Relaxed structures from a DFT study of these cases:
- the reaction Hf(CH3CN)* + CH3CN(g) → Hf(CH3CN)2* at a top Hf atom (originally bonded to already come out onto the surface, 6.3 Å from its site, and has 6 F) on fluorinated monoclinic HfO2(-111), with 18.3 F per nm²
- the reaction Hf(CH3CN)2* + 4 F* → Hf vacancy + HfF4(CH3CN)2(g) at a top Hf atom (originally bonded to already come out onto the surface, 6.3 Å from its site, and has 6 F) on fluorinated monoclinic HfO2(-111), with 18.3 F per nm²
- the reaction Hf* + 4 F* → Hf vacancy + HfF4(g) at a top Hf atom (originally bonded to already come out onto the surface, 6.3 Å from its site, and has 6 F) on fluorinated monoclinic HfO2(-111), with 18.3 F per nm²
- the reaction Hf* + 4 F* + 2 CH3CN(g) → Hf vacancy + HfF4(CH3CN)2(g) at a top Hf atom (originally bonded to already come out onto the surface, 6.3 Å from its site, and has 6 F) on fluorinated monoclinic HfO2(-111), with 18.3 F per nm²
- a top Hf atom (originally bonded to already come out onto the surface, 6.3 Å from its site, and has 6 F) carrying 1 CH3CN on fluorinated monoclinic HfO2(-111), with 18.3 F per nm²
- a top Hf atom (originally bonded to already come out onto the surface, 6.3 Å from its site, and has 6 F) carrying 2 CH3CN on fluorinated monoclinic HfO2(-111), with 18.3 F per nm²

They can include metastable forms and reference structures, such as a clean host or a free molecule. Learned potentials proposed many of the starting structures, and made any amorphous part.

A slab (4 C, 48 F, 6 H, 36 Hf, 2 N and 48 O atoms), relaxed in r2SCAN+rVV10 with the first 48 atoms held:
144
Lattice="11.8704 0 0 -4.9449 11.0328 0 0 0 30" pbc="T T F"
F 9.338 1.95 6.002
F 3.736 5.632 6
F -1.868 9.308 6
F 6.496 1.331 6.55
F 0.893 5.012 6.549
F 7.156 8.689 6.55
F 2.478 2.904 6.79
F 8.741 6.584 6.793
F 3.136 10.257 6.793
F -0.059 2.375 6.91
F 6.208 6.051 6.912
F 0.603 9.726 6.913
F 7.902 3.656 7.112
F 2.297 7.333 7.113
F -3.308 11.009 7.113
F 10.588 0.273 7.436
F 4.982 3.952 7.436
F -0.624 7.63 7.437
O 4.238 0.622 7.831
Hf 9.644 2.478 7.787
O -1.368 4.301 7.831
Hf 4.039 6.155 7.787
O 4.898 7.978 7.832
Hf -1.566 9.832 7.787
Hf 6.326 0.195 8.047
Hf 0.721 3.875 8.045
Hf 6.986 7.552 8.046
Hf 3.796 2.488 8.232
Hf -1.809 6.166 8.234
Hf 4.457 9.844 8.233
F 8.348 0.873 8.5
F 2.743 4.551 8.499
F -2.862 8.229 8.502
Hf 0.484 0.349 8.714
Hf 6.749 4.027 8.713
Hf 1.143 7.705 8.713
F 1.806 2.053 8.871
O 5.873 2.157 8.941
F 8.072 5.729 8.873
O 0.267 5.835 8.941
F 2.467 9.407 8.875
O 6.533 9.512 8.942
O -0.677 2.062 9.205
O 5.588 5.74 9.205
O -0.017 9.419 9.206
O 8.494 3.226 9.455
O 2.889 6.904 9.455
O -2.716 10.583 9.456
O 3.788 2.916 10.188
O -1.796 6.562 10.175
O 4.482 10.296 10.166
O 6.59 0.209 10.476
O 1 3.85 10.506
O 7.276 7.558 10.48
O 0.213 0.257 10.806
O 6.481 3.943 10.812
O 0.871 7.616 10.816
Hf 5.463 1.999 11.106
Hf -0.072 5.643 11.106
Hf 6.152 9.319 11.087
O 4.868 7.774 11.195
O 4.196 0.42 11.261
Hf -0.271 2.301 11.253
O -1.372 4.082 11.33
Hf 5.967 5.991 11.284
Hf 0.364 9.679 11.298
Hf 8.542 3.497 11.518
O 4.039 5.355 11.547
Hf 2.921 7.133 11.504
O -1.582 9.038 11.54
Hf -2.676 10.846 11.5
O 9.648 1.693 11.584
Hf 8.351 0.126 11.699
Hf -2.848 7.459 11.715
Hf 2.761 3.788 11.828
O 8.013 5.535 12.015
O 2.412 9.241 11.97
O 1.744 1.832 12.063
O 7.225 1.914 12.283
O 1.666 5.587 12.288
O -3.971 9.261 12.322
O -1.156 6.54 12.631
O 5.098 10.191 12.643
O 4.455 2.841 12.699
F -0.262 2.458 13.344
O 5.961 6.306 13.343
O 0.438 9.998 13.366
O 3.407 7.53 13.522
O 8.718 3.653 13.63
O -2.288 10.901 13.607
O 8.045 0.035 13.892
O -3.224 7.312 13.86
O 2.328 3.619 13.978
F 0.874 7.422 14.044
Hf 7.66 5.377 14.108
Hf 2.178 9.141 14.055
Hf 1.452 1.628 14.23
O 0.202 0.001 14.293
F -0.047 4.959 14.303
Hf 7.686 2.103 14.449
O 6.419 3.765 14.497
F 6.201 8.679 14.457
Hf -3.499 9.324 14.478
Hf -1.188 6.795 14.6
Hf 5.202 10.68 14.591
F 5.668 1.295 14.658
Hf 4.477 3.34 14.745
O 3.962 5.255 14.945
Hf 4.807 7.049 14.936
F 9.732 1.566 14.954
Hf 1.826 5.476 14.972
O -1.473 8.743 14.986
Hf -0.674 10.624 15.102
F 3.333 1.628 15.201
F 3.903 9.202 15.314
F 9.317 5.534 15.476
F 6.611 6.123 15.725
F 1.146 9.631 15.726
F 0.712 2.196 15.897
F 2.713 7.139 15.865
F -2.741 10.656 15.938
F 0.138 6.479 16.122
F 7.827 8.541 16.319
F 7.645 2.09 16.365
F 5.784 10.281 16.545
F 1.872 4.515 16.587
F 4.725 3.167 16.661
F 5.192 7.796 16.829
F 4.532 0.087 16.934
H 3.164 1.502 17.984
H 1.874 2.729 17.963
Hf 6.596 8.888 18.038
H 6.203 3.615 18.053
H 7.941 3.888 18.27
C 1.284 0.794 18.428
N -4.415 10.96 18.389
C 2.252 1.848 18.481
N 6.559 6.661 18.633
C 6.953 4.108 18.677
C 6.735 5.527 18.666
F -3.685 8.589 19.05
F 5.255 9.263 19.31
H 2.476 2.084 19.522
H 6.896 3.732 19.699

A slab (4 C, 48 F, 6 H, 36 Hf, 2 N and 48 O atoms), relaxed in r2SCAN+rVV10 with the first 48 atoms held:
144
Lattice="11.8704 0 0 -4.9449 11.0328 0 0 0 30" pbc="T T F"
F 9.338 1.95 6.002
F 3.736 5.632 6
F -1.868 9.308 6
F 6.496 1.331 6.55
F 0.893 5.012 6.549
F 7.156 8.689 6.55
F 2.478 2.904 6.79
F 8.741 6.584 6.793
F 3.136 10.257 6.793
F -0.059 2.375 6.91
F 6.208 6.051 6.912
F 0.603 9.726 6.913
F 7.902 3.656 7.112
F 2.297 7.333 7.113
F -3.308 11.009 7.113
F 10.588 0.273 7.436
F 4.982 3.952 7.436
F -0.624 7.63 7.437
O 4.238 0.622 7.831
Hf 9.644 2.478 7.787
O -1.368 4.301 7.831
Hf 4.039 6.155 7.787
O 4.898 7.978 7.832
Hf -1.566 9.832 7.787
Hf 6.326 0.195 8.047
Hf 0.721 3.875 8.045
Hf 6.986 7.552 8.046
Hf 3.796 2.488 8.232
Hf -1.809 6.166 8.234
Hf 4.457 9.844 8.233
F 8.348 0.873 8.5
F 2.743 4.551 8.499
F -2.862 8.229 8.502
Hf 0.484 0.349 8.714
Hf 6.749 4.027 8.713
Hf 1.143 7.705 8.713
F 1.806 2.053 8.871
O 5.873 2.157 8.941
F 8.072 5.729 8.873
O 0.267 5.835 8.941
F 2.467 9.407 8.875
O 6.533 9.512 8.942
O -0.677 2.062 9.205
O 5.588 5.74 9.205
O -0.017 9.419 9.206
O 8.494 3.226 9.455
O 2.889 6.904 9.455
O -2.716 10.583 9.456
O 3.782 2.906 10.192
O -1.787 6.572 10.171
O 4.479 10.304 10.156
O 6.581 0.208 10.467
O 1.007 3.856 10.53
O 7.273 7.554 10.463
O 0.213 0.26 10.8
O 6.481 3.942 10.815
O 0.872 7.609 10.82
Hf 5.46 2.001 11.107
Hf -0.073 5.649 11.117
Hf 6.151 9.316 11.068
O 4.87 7.773 11.177
O 4.198 0.419 11.288
Hf -0.275 2.298 11.262
O -1.37 4.082 11.32
Hf 5.966 5.989 11.287
Hf 0.37 9.675 11.303
Hf 8.544 3.503 11.519
O 4.026 5.357 11.536
Hf 2.93 7.144 11.512
Hf -2.679 10.841 11.495
O 9.652 1.694 11.6
O -1.577 9.041 11.558
Hf 8.34 0.118 11.689
Hf -2.857 7.461 11.699
Hf 2.762 3.787 11.834
O 8.025 5.548 11.999
O 2.404 9.245 11.972
O 1.751 1.81 12.073
O 7.223 1.905 12.281
O 1.666 5.593 12.342
O -3.975 9.26 12.298
O -1.187 6.539 12.624
O 5.088 10.188 12.6
O 4.463 2.866 12.703
O 5.966 6.269 13.334
F -0.213 2.512 13.368
O 0.459 9.998 13.38
O 3.452 7.579 13.503
O 8.692 3.669 13.611
O -2.294 10.911 13.64
O 8.043 0.009 13.887
O -3.238 7.346 13.861
O 2.289 3.59 13.972
F 0.813 7.458 13.956
Hf 7.656 5.391 14.105
Hf 2.208 9.109 14.094
O 0.2 0.013 14.179
Hf 1.47 1.62 14.23
F -0.107 4.978 14.289
Hf 7.673 2.106 14.437
F 6.171 8.699 14.452
Hf -3.53 9.329 14.467
Hf 5.18 10.712 14.529
F 5.668 1.307 14.618
O 6.429 3.781 14.568
Hf -1.212 6.839 14.589
Hf 4.472 3.391 14.749
F 9.736 1.625 14.775
O 3.9 5.29 14.889
Hf 1.781 5.506 14.878
Hf 4.822 7.06 14.991
O -1.529 8.798 15.039
Hf -0.627 10.641 15.057
F 3.359 1.653 15.179
F 9.333 5.551 15.448
F 3.974 9.238 15.394
F 6.7 6.259 15.701
F 2.547 7.255 15.717
F 1.149 9.613 15.738
F -2.781 10.816 15.995
F 0.694 1.78 16.079
F 0.114 6.533 16.086
F 7.668 1.878 16.334
F 7.652 9.039 16.347
F 1.776 4.491 16.466
F 5.83 10.854 16.47
F 4.701 3.225 16.653
F 4.59 0.089 16.89
F 4.827 7.301 16.905
Hf -4.253 10.996 17.645
N 2.356 1.404 18.22
C 3.344 1.802 18.646
H 5.397 1.818 18.616
N 6.155 9.543 18.666
F -3.106 9.929 18.719
F -0.248 1.14 18.791
H 3.398 8.124 18.96
C 5.334 8.845 19.057
C 4.588 2.24 19.213
H 4.654 3.325 19.166
H 4.613 6.95 19.465
C 4.297 7.987 19.562
H 4.653 1.895 20.245
H 4.092 8.228 20.605

A molecule (4 C, 4 F, 6 H, 1 Hf and 2 N atoms), relaxed in r2SCAN+rVV10:
17
pbc="F F F"
Hf 0.736 1.87 0.081
F 2.001 2.639 1.288
F -0.854 1.826 1.193
F 0.366 3.381 -1.027
F 1.905 0.839 -1.075
N 1.064 -0.15 1.359
C 1.325 -1.021 2.057
C 1.658 -2.112 2.939
H 1.714 -3.042 2.375
H 2.624 -1.921 3.406
H 0.899 -2.207 3.715
N -0.84 0.717 -1.334
C -1.604 0.313 -2.088
C -2.564 -0.188 -3.039
H -2.063 -0.815 -3.776
H -3.325 -0.775 -2.525
H -3.043 0.648 -3.549
